Relaxed structures from a DFT study of Te on Ge's site at the extrinsic stacking fault on (111) in Ge (Fd-3m)

They can include metastable forms and reference structures, such as a clean host or a free molecule. Learned potentials proposed many of the starting structures, and made any amorphous part.

A guest at one site (Ge167Te), relaxed in r2SCAN:
168
Lattice="12.042 -6.9525 0 0 13.9049 0 0 0 22.9869" pbc="T T T"
Ge 4.053 -0.048 0.011
Ge 1.985 3.533 0.01
Ge 6.015 -3.471 2.436
Ge 10.022 -3.476 2.443
Ge 8.037 -0.008 2.437
Ge 6.018 3.474 2.425
Ge 10.026 3.454 2.448
Ge 0.002 6.944 2.436
Ge 4.012 6.964 2.437
Ge 8.005 6.955 2.448
Ge 2.001 10.417 2.443
Ge 4.023 -0.007 2.455
Ge 2.006 3.486 2.455
Ge 12.014 6.936 2.608
Ge 12.036 -4.606 3.28
Ge 6.031 -1.16 3.27
Ge 10.038 -1.159 3.265
Ge 4.014 2.317 3.257
Ge 8.014 2.306 3.261
Ge 12.04 2.306 3.261
Ge 2.011 5.802 3.269
Ge 6.005 5.787 3.261
Ge 9.981 5.762 3.282
Ge 4.015 9.272 3.265
Ge 8.017 9.273 3.261
Ge 2.029 12.726 3.28
Ge 12.038 -4.635 5.734
Ge 6.03 -1.161 5.721
Ge 10.037 -1.164 5.72
Ge 4.015 2.317 5.712
Ge 8.024 2.314 5.716
Ge 12.039 2.313 5.717
Ge 2.01 5.802 5.721
Ge 6.017 5.792 5.716
Ge 10.026 5.788 5.736
Ge 4.011 9.274 5.72
Ge 8.024 9.269 5.717
Ge 2.005 12.742 5.734
Ge 4.022 -2.317 6.544
Ge 8.031 -2.321 6.544
Ge 2.01 1.16 6.539
Ge 6.02 1.157 6.539
Ge 10.033 1.156 6.534
Ge 0.005 4.641 6.544
Ge 4.013 4.635 6.539
Ge 8.018 4.629 6.546
Ge 12.039 4.629 6.542
Ge 2.006 8.115 6.544
Ge 6.018 8.11 6.534
Ge 10.029 8.111 6.542
Ge 4.017 -2.316 9.021
Ge 8.032 -2.319 9.02
Ge 2.007 1.158 9.016
Ge 6.022 1.158 9.016
Ge 10.037 1.157 9.01
Ge 0.003 4.636 9.021
Ge 4.015 4.636 9.016
Ge 8.025 4.633 9.021
Ge 12.04 4.634 9.019
Ge 2.008 8.115 9.02
Ge 6.021 8.113 9.01
Ge 10.034 8.11 9.019
Ge 12.041 -4.637 9.835
Ge 6.025 -1.159 9.836
Ge 10.037 -1.158 9.837
Ge 4.014 2.317 9.837
Ge 8.031 2.313 9.833
Ge 12.039 2.315 9.836
Ge 2.009 5.796 9.836
Ge 6.018 5.798 9.833
Ge 10.032 5.792 9.839
Ge 4.016 9.27 9.837
Ge 8.025 9.268 9.836
Ge 2.005 12.745 9.835
Ge 12.041 -4.635 12.286
Ge 6.025 -1.159 12.286
Ge 10.036 -1.156 12.287
Ge 4.016 2.318 12.287
Ge 8.035 2.315 12.281
Ge 12.041 2.316 12.286
Ge 2.009 5.796 12.286
Ge 6.023 5.8 12.281
Ge 10.035 5.793 12.29
Ge 4.017 9.269 12.287
Ge 8.026 9.269 12.286
Ge 2.007 12.745 12.286
Ge 6.021 -3.476 13.109
Ge 10.031 -3.475 13.101
Ge 0 -0.001 13.109
Ge 4.015 -0.004 13.101
Ge 8.028 0 13.109
Ge 2.004 3.478 13.101
Ge 6.032 3.482 13.086
Ge 10.036 3.475 13.109
Ge 0.001 6.952 13.109
Ge 4.015 6.952 13.109
Ge 8.028 6.953 13.109
Ge 2.007 10.424 13.101
Ge 6.022 -3.473 15.587
Ge 10.036 -3.469 15.575
Ge 0.003 0.002 15.588
Ge 4.019 0.007 15.575
Ge 8.028 0.002 15.588
Ge 2.016 3.477 15.575
Ge 6.04 3.487 15.553
Ge 10.038 3.474 15.588
Ge 0.003 6.951 15.587
Ge 4.016 6.951 15.588
Ge 8.028 6.956 15.588
Ge 2.015 10.425 15.576
Ge 8.033 -4.629 16.401
Ge 2.014 -1.164 16.394
Ge 6.02 -1.156 16.407
Ge 10.036 -1.155 16.407
Ge -0.001 2.326 16.394
Ge 4.045 2.335 16.363
Ge 8.029 2.321 16.407
Ge 2.009 5.791 16.407
Ge 6.025 5.793 16.407
Ge 10.037 5.794 16.403
Ge 0.008 9.271 16.401
Ge 4.018 9.269 16.407
Ge 12.03 -4.629 18.847
Ge 4.003 2.311 18.811
Ge 2.006 12.732 18.847
Ge 10.036 -1.162 18.865
Ge 6.021 -1.149 18.866
Ge 8.013 2.304 18.866
Ge 12.04 2.299 18.86
Ge 2.015 5.788 18.866
Ge 6.002 5.786 18.866
Ge 10.017 5.783 18.861
Ge 4.012 9.272 18.865
Ge 8.011 9.277 18.86
Ge 1.987 1.147 19.615
Ge 12.036 4.625 19.649
Ge 10.023 8.11 19.649
Ge 4.016 -2.318 19.682
Ge 8.026 -2.313 19.683
Ge 5.999 1.164 19.697
Ge 10.03 1.157 19.681
Ge 0.001 4.636 19.682
Ge 4.008 4.612 19.697
Ge 8.011 4.625 19.678
Ge 2.01 8.107 19.683
Ge 6.017 8.107 19.682
Ge 2.981 1.72 21.745
Ge 8.03 -2.298 22.14
Ge 12.031 -2.305 22.141
Ge 10.069 1.151 22.14
Ge 12.015 4.482 22.103
Ge 7.996 4.616 22.136
Ge 2.025 8.102 22.14
Ge 6.032 8.144 22.14
Ge 9.89 8.163 22.103
Ge 4.02 11.571 22.141
Ge 6.052 1.122 22.163
Ge 3.998 4.679 22.163
Te 0.151 0.087 22.913
Ge 6.036 -3.463 22.964
Ge 10.025 -3.45 22.972
Ge 8.081 0.008 22.967
Ge 5.987 3.456 22.953
Ge 9.982 3.453 22.98
Ge 7.982 6.918 22.98
Ge 0.02 6.958 22.964
Ge 4.047 6.993 22.967
Ge 2.025 10.406 22.972

A guest at one site (Ge167Te), relaxed in r2SCAN:
168
Lattice="12.042 -6.9525 0 0 13.9049 0 0 0 22.9869" pbc="T T T"
Ge 10.022 -3.477 2.448
Ge 4.02 0.007 2.447
Ge 8.025 -0.004 2.442
Ge 2.019 3.473 2.447
Ge 6.024 3.475 2.437
Ge 0 6.943 2.437
Ge 4.011 6.947 2.442
Ge 2.003 10.412 2.448
Ge 6.015 10.428 2.437
Ge 10.037 3.458 2.45
Ge 8.016 6.958 2.45
Ge 12.03 6.942 2.735
Ge 12.04 -4.591 3.3
Ge 6.023 -1.163 3.265
Ge 10.033 -1.157 3.264
Ge 4.023 2.319 3.268
Ge 8.022 2.309 3.266
Ge 2.007 5.792 3.265
Ge 6.014 5.788 3.266
Ge 9.985 5.761 3.307
Ge 0 9.255 3.267
Ge 4.017 9.262 3.265
Ge 8.018 9.272 3.267
Ge 2.047 12.718 3.3
Ge 8.027 -4.635 5.721
Ge 2.023 -1.168 5.746
Ge 6.023 -1.163 5.72
Ge 10.037 -1.159 5.719
Ge 0.003 2.331 5.746
Ge 4.019 2.317 5.721
Ge 8.028 2.315 5.721
Ge 2.007 5.792 5.72
Ge 6.022 5.79 5.721
Ge 10.021 5.782 5.75
Ge 0.003 9.264 5.721
Ge 4.017 9.267 5.719
Ge 10.036 -5.794 6.536
Ge 8.032 -2.316 6.536
Ge 2.012 1.158 6.538
Ge 6.025 1.156 6.536
Ge 10.035 1.156 6.536
Ge 4.016 4.635 6.536
Ge 2.013 8.109 6.536
Ge 6.022 8.108 6.536
Ge 0.003 11.584 6.536
Ge 8.014 4.624 6.562
Ge 0 4.65 6.558
Ge 4.03 11.574 6.558
Ge 10.037 -5.796 9.013
Ge 8.03 -2.319 9.013
Ge 2.009 1.157 9.015
Ge 6.024 1.156 9.012
Ge 10.037 1.156 9.013
Ge 0.001 4.642 9.03
Ge 4.016 4.634 9.012
Ge 8.02 4.627 9.033
Ge 2.01 8.109 9.013
Ge 6.022 8.109 9.013
Ge 0.002 11.586 9.013
Ge 4.023 11.58 9.03
Ge 8.03 -4.637 9.832
Ge 2.01 -1.162 9.833
Ge 6.027 -1.159 9.837
Ge 10.032 -1.158 9.838
Ge 0.002 2.317 9.833
Ge 4.017 2.316 9.832
Ge 8.03 2.309 9.838
Ge 2.013 5.794 9.837
Ge 6.017 5.795 9.838
Ge 10.034 5.79 9.833
Ge 0.002 9.267 9.832
Ge 4.015 9.262 9.838
Ge 8.033 -4.634 12.284
Ge 2.012 -1.158 12.283
Ge 6.028 -1.156 12.286
Ge 10.036 -1.158 12.284
Ge 0.006 2.317 12.283
Ge 4.022 2.319 12.284
Ge 8.036 2.312 12.284
Ge 2.016 5.794 12.286
Ge 6.023 5.798 12.284
Ge 10.039 5.793 12.284
Ge 0.006 9.269 12.285
Ge 4.018 9.266 12.284
Ge 6.023 -3.474 13.096
Ge 10.042 -3.475 13.099
Ge 0.005 0 13.102
Ge 4.02 0.001 13.101
Ge 8.034 0 13.108
Ge 2.014 3.477 13.101
Ge 6.033 3.48 13.093
Ge 10.04 3.476 13.101
Ge 0.005 6.948 13.096
Ge 4.019 6.953 13.108
Ge 8.033 6.953 13.101
Ge 2.014 10.429 13.099
Ge 6.017 -3.475 15.569
Ge 10.038 -3.474 15.575
Ge 0.004 -0.001 15.581
Ge 4.021 0 15.576
Ge 8.032 -0.002 15.584
Ge 2.013 3.477 15.576
Ge 6.035 3.481 15.566
Ge 10.038 3.471 15.576
Ge 0.002 6.943 15.569
Ge 4.017 6.952 15.584
Ge 8.028 6.953 15.576
Ge 2.013 10.425 15.575
Ge 8.024 -4.629 16.38
Ge 2.015 -1.16 16.394
Ge 6.025 -1.161 16.399
Ge 10.041 -1.159 16.401
Ge 0.005 2.32 16.394
Ge 4.032 2.325 16.378
Ge 8.033 2.317 16.4
Ge 2.01 5.793 16.399
Ge 6.026 5.793 16.4
Ge 10.037 5.792 16.394
Ge 0.006 9.259 16.38
Ge 4.02 9.27 16.401
Ge 8.014 -4.624 18.835
Ge 4.04 2.329 18.829
Ge 0.005 9.248 18.834
Ge 2.025 -1.167 18.852
Ge 6.027 -1.16 18.856
Ge 10.036 -1.156 18.857
Ge 0.005 2.332 18.852
Ge 8.031 2.312 18.857
Ge 2.012 5.794 18.856
Ge 6.021 5.794 18.857
Ge 10.023 5.783 18.852
Ge 4.019 9.265 18.857
Ge 10.025 -5.788 19.621
Ge 2.031 1.17 19.611
Ge 0.003 11.57 19.621
Ge 4.027 -2.324 19.676
Ge 8.033 -2.318 19.678
Ge 6.024 1.156 19.678
Ge 10.04 1.16 19.68
Ge 0.003 4.645 19.676
Ge 4.016 4.635 19.678
Ge 8.02 4.627 19.675
Ge 2.012 8.11 19.678
Ge 6.027 8.11 19.68
Ge 9.808 -5.662 22.042
Ge 2.247 1.294 22.029
Ge 0.003 11.32 22.042
Ge 4.028 -2.322 22.131
Ge 8.015 -2.304 22.132
Ge 10.038 1.139 22.136
Ge 6.047 1.163 22.133
Ge 0.006 4.644 22.131
Ge 8.022 4.628 22.129
Ge 4.034 4.65 22.133
Ge 2.015 8.088 22.132
Ge 6.008 8.118 22.136
Ge 6.032 -3.479 22.966
Ge 10.026 -3.421 22.976
Te 0.009 0.002 22.964
Ge 4.075 -0.014 22.974
Ge 8.033 -0.002 22.968
Ge 9.998 3.439 22.977
Ge 2.028 3.53 22.974
Ge 6.019 3.472 22.965
Ge 7.98 6.934 22.977
Ge 0.006 6.958 22.966
Ge 4.017 6.953 22.968
Ge 2.053 10.388 22.976
